Relaxed structures: LaPdGeN

In LaPdGeN, a fraction x of the Pd atoms was replaced by Co. Every composition used one cell of 16 atoms with 4 of these sites, and the atoms and the lattice relaxed.

La4CoPd3Ge4N4 (I-42m), relaxed in PBEsol (Quantum ESPRESSO):
{"group": "I-42m", "cell": {"a": 5.519, "c": 17.554}, "sites": [["Co", "2a", 0, 0, 0], ["Ge", "8i", 0.2348, 0.2348, 0.0817], ["La", "8i", 0.247, 0.247, 0.3242], ["N", "8i", 0.2478, 0.2478, 0.1896], ["Pd", "2b", 0, 0, 0.5], ["Pd", "4c", 0, 0.5, 0]]}

La2CoPdGe2N2 (P-4m2), relaxed in r2SCAN (VASP):
{"group": "P-4m2", "cell": {"a": 3.905, "c": 8.749}, "sites": [["Co", "1a", 0, 0, 0], ["Ge", "2g", 0, 0.5, 0.8415], ["La", "2g", 0, 0.5, 0.3487], ["N", "2g", 0, 0.5, 0.6225], ["Pd", "1b", 0.5, 0.5, 0]]}

La2CoPdGe2N2 (P-4m2), relaxed in PBEsol (Quantum ESPRESSO):
{"group": "P-4m2", "cell": {"a": 3.868, "c": 8.727}, "sites": [["Co", "1a", 0, 0, 0], ["Ge", "2g", 0, 0.5, 0.8402], ["La", "2g", 0, 0.5, 0.3494], ["N", "2g", 0, 0.5, 0.6217], ["Pd", "1b", 0.5, 0.5, 0]]}

La4Co3PdGe4N4 (I-42m), relaxed in PBEsol (Quantum ESPRESSO):
{"group": "I-42m", "cell": {"a": 5.436, "c": 17.215}, "sites": [["Co", "2a", 0, 0, 0], ["Co", "4c", 0, 0.5, 0], ["Ge", "8i", 0.2371, 0.2371, 0.9233], ["La", "8i", 0.2473, 0.2473, 0.6734], ["N", "8i", 0.2482, 0.2482, 0.812], ["Pd", "2b", 0, 0, 0.5]]}
